Relaxed structures from a DFT study of these cases:
- MoCl5 adsorbed on a full inhibitor layer of butyltrihydroxysilane (bound by Si(nBu)(OH)3 → SiC4H11O3* + ½ H2; 5.4 per nm²) on bare W(110)
- the reaction [C4H10O3Si]H* + MoCl5 → [C4H10O3Si]MoCl4* + HCl at a full inhibitor layer of butyltrihydroxysilane (bound by Si(nBu)(OH)3 → SiC4H11O3* + ½ H2; 5.4 per nm²) on bare W(110)
- the reaction MoCl5 → MoCl4* + Cl* at a full inhibitor layer of butyltrihydroxysilane (bound by Si(nBu)(OH)3 → SiC4H11O3* + ½ H2; 5.4 per nm²) on bare W(110)
- MoCl5 adsorbed on a full inhibitor layer of butyltrihydroxysilane (bound by Si(nBu)(OH)3 → SiC4H11O3* + ½ H2; 5.4 per nm²), less one molecule per cell, on bare W(110)
- the reaction [C4H10O3Si]H* + MoCl5 → [C4H10O3Si]MoCl4* + HCl at a full inhibitor layer of butyltrihydroxysilane (bound by Si(nBu)(OH)3 → SiC4H11O3* + ½ H2; 5.4 per nm²), less one molecule per cell, on bare W(110)

They can include metastable forms and reference structures, such as a clean host or a free molecule. Learned potentials proposed many of the starting structures, and made any amorphous part.

A slab (C28Cl4H76MoO21Si7W84, net moment 2.1 μB), relaxed in r2SCAN+rVV10 with the first 42 atoms held:
221
Lattice="12.9382 0 0 -5.9863 11.47 0 0 0 30" pbc="T T F"
W 3.862 0.273 6
W 11.586 0.819 6
W 6.373 1.365 6
W 1.159 1.912 6
W 8.883 2.458 6
W 3.669 3.004 6
W -1.545 3.55 6
W 6.179 4.096 6
W 0.965 4.643 6
W 8.69 5.189 6
W 3.476 5.735 6
W -1.738 6.281 6
W 5.986 6.827 6
W 0.772 7.374 6
W 8.497 7.92 6
W 3.283 8.466 6
W -1.931 9.012 6
W 5.793 9.558 6
W 0.579 10.104 6
W -4.635 10.651 6
W 3.09 11.197 6
W 0 0 8.235
W 7.724 0.546 8.235
W 2.51 1.092 8.235
W 10.235 1.639 8.235
W 5.021 2.185 8.235
W -0.193 2.731 8.235
W 7.531 3.277 8.235
W 2.317 3.823 8.235
W 10.042 4.37 8.235
W 4.828 4.916 8.235
W -0.386 5.462 8.235
W 7.338 6.008 8.235
W 2.124 6.554 8.235
W -3.09 7.101 8.235
W 4.635 7.647 8.235
W -0.579 8.193 8.235
W 7.145 8.739 8.235
W 1.931 9.285 8.235
W -3.283 9.832 8.235
W 4.441 10.378 8.235
W -0.772 10.924 8.235
W 11.586 0.808 10.445
W 3.274 8.477 10.441
W 3.846 0.255 10.48
W 6.384 1.368 10.469
W 1.17 1.927 10.458
W 8.893 2.467 10.465
W 3.675 2.999 10.461
W -1.534 3.553 10.472
W 6.19 4.097 10.472
W 0.976 4.658 10.463
W 8.696 5.184 10.476
W 3.482 5.732 10.46
W -1.74 6.281 10.482
W 5.99 6.826 10.463
W 0.759 7.378 10.464
W 8.5 7.924 10.496
W -1.947 8.999 10.482
W 5.784 9.548 10.452
W 0.565 10.105 10.467
W -4.637 10.641 10.473
W 3.089 11.206 10.479
W 12.926 0.012 12.572
W 7.754 0.57 12.63
W 5.043 2.145 12.613
W -0.156 2.715 12.568
W 4.835 4.884 12.631
W 2.147 6.574 12.616
W 4.419 10.414 12.649
W -0.773 10.894 12.639
W 2.507 1.091 12.655
W 10.286 1.673 12.702
W 7.531 3.309 12.72
W 2.33 3.811 12.694
W 10.082 4.363 12.661
W -0.323 5.438 12.691
W 7.273 6.017 12.686
W -3.117 7.09 12.705
W 4.617 7.663 12.652
W -0.62 8.159 12.666
W 7.106 8.789 12.668
W 1.89 9.286 12.67
W -3.324 9.838 12.808
O 4.61 7.539 14.681
O 1.82 9.346 14.72
O 10.325 1.752 14.786
O 7.331 3.254 14.807
O 7.058 6.182 14.78
O 2.314 6.604 14.77
O -3.361 9.997 14.815
O 5.111 2.008 14.888
O 2.397 3.935 14.862
O 10.261 4.299 14.886
O 4.861 4.607 14.91
O 0.1 5.295 14.918
H 8.405 6.645 14.894
O -3.492 6.749 14.903
O -0.601 8.314 14.95
O 6.894 8.732 14.898
O 4.083 10.526 14.862
O -0.514 10.841 14.917
O 7.94 0.717 14.981
O 2.699 1.154 14.961
H 7.711 1.704 15.02
H 3.884 4.317 15.002
H 3.255 6.967 14.956
H 3.352 9.852 14.984
H 4.186 1.732 15.125
H 10.276 3.312 15.097
H 5.711 0.278 15.179
H 2.263 2.008 15.173
H -1.54 8.462 15.168
H 6.66 11.203 15.226
H 0.185 2.101 15.274
Si 6.06 7.335 15.384
H 7.748 8.86 15.36
Si 9.545 0.529 15.47
Si 5.868 3.393 15.474
Si 1.661 5.255 15.471
Si 0.413 9.556 15.466
H -0.514 5.765 15.553
Si -3.843 11.206 15.764
Si 9.93 5.539 15.919
C 0.337 0.104 16.051
C 0.067 1.604 16.254
H 11.954 1.754 16.502
O -1.592 6.074 16.561
H 6.972 10.989 16.924
H 4.418 8.922 17.047
H 0.74 3.405 17.111
H 1.972 2.169 17.163
H 8.647 3.954 17.183
H 7.899 5.533 17.2
H 4.906 6.348 17.202
C 5.658 7.151 17.183
O -3.099 11.188 17.228
C 9.825 0.317 17.285
C 0.899 2.344 17.294
C 5.978 3.315 17.318
C 8.854 5.02 17.311
C 1.919 5.469 17.306
H -1.643 6.713 17.284
Cl -4.289 8.417 17.332
C 0.677 9.548 17.298
H 4.865 11.397 17.311
H 2.65 6.285 17.387
H 1.708 9.189 17.43
H 6.845 0.229 17.474
H 6.588 2.421 17.518
H 6.612 4.149 17.621
H 2.455 4.571 17.624
H 3.231 10.926 17.584
H 0.046 8.773 17.741
H 6.494 6.81 17.792
C 5.073 8.438 17.78
H 10.238 2.327 17.986
H 4.059 2.514 18.016
H 5.901 9.13 17.963
H 4.239 4.267 18.14
C 0.476 10.86 18.07
H -0.022 5.009 18.174
H 0.367 6.716 18.17
H -0.59 11.057 18.202
C 9.707 1.428 18.329
C 4.768 3.317 18.254
C 0.796 5.72 18.321
H 8.661 1.729 18.463
C 0.53 2.055 18.737
C 9.436 5.304 18.699
H -3.19 6.347 18.761
Mo -3.327 10.108 18.797
H 10.339 4.701 18.861
H 3.319 7.786 18.853
H 0.518 0.988 18.953
H -0.459 2.456 18.966
C 4.294 8.233 19.081
H 2.269 10.826 19.199
H 1.243 2.509 19.428
Cl -1.882 8.424 19.394
C 1.204 10.891 19.415
H 11.329 0.671 19.51
H 4.078 9.216 19.514
H 7.519 5.602 19.595
C 10.297 0.991 19.672
C 5.22 3.184 19.709
H 8.173 3.993 19.841
C 8.441 5.054 19.821
C 1.291 5.597 19.758
H 5.129 6.343 19.754
H 7.032 0.403 19.875
H 5.607 2.171 19.861
H 6.058 3.866 19.87
H 1.809 4.641 19.86
H 9.771 0.103 20.03
H 2.042 6.37 19.959
H 0.992 8.807 20.007
Cl 7.678 10.067 20.016
C 5.013 7.37 20.109
Cl 3.628 0.203 20.235
H 6.01 7.764 20.322
H 10.737 2.983 20.412
C 0.883 9.807 20.433
H 3.247 2.886 20.564
H -0.568 4.887 20.607
C 10.244 2.066 20.744
C 4.141 3.487 20.735
H 3.862 4.542 20.704
H -0.351 6.632 20.744
C 0.171 5.674 20.784
H -0.128 9.901 20.823
H 9.213 2.322 20.999
H 4.457 7.331 21.048
C 8.963 5.496 21.181
H 9.177 6.567 21.181
H 1.579 9.88 21.272
H 9.886 4.974 21.441
H 10.741 1.737 21.658
H 4.49 3.265 21.745
H 0.553 5.546 21.798
H 8.235 5.298 21.97
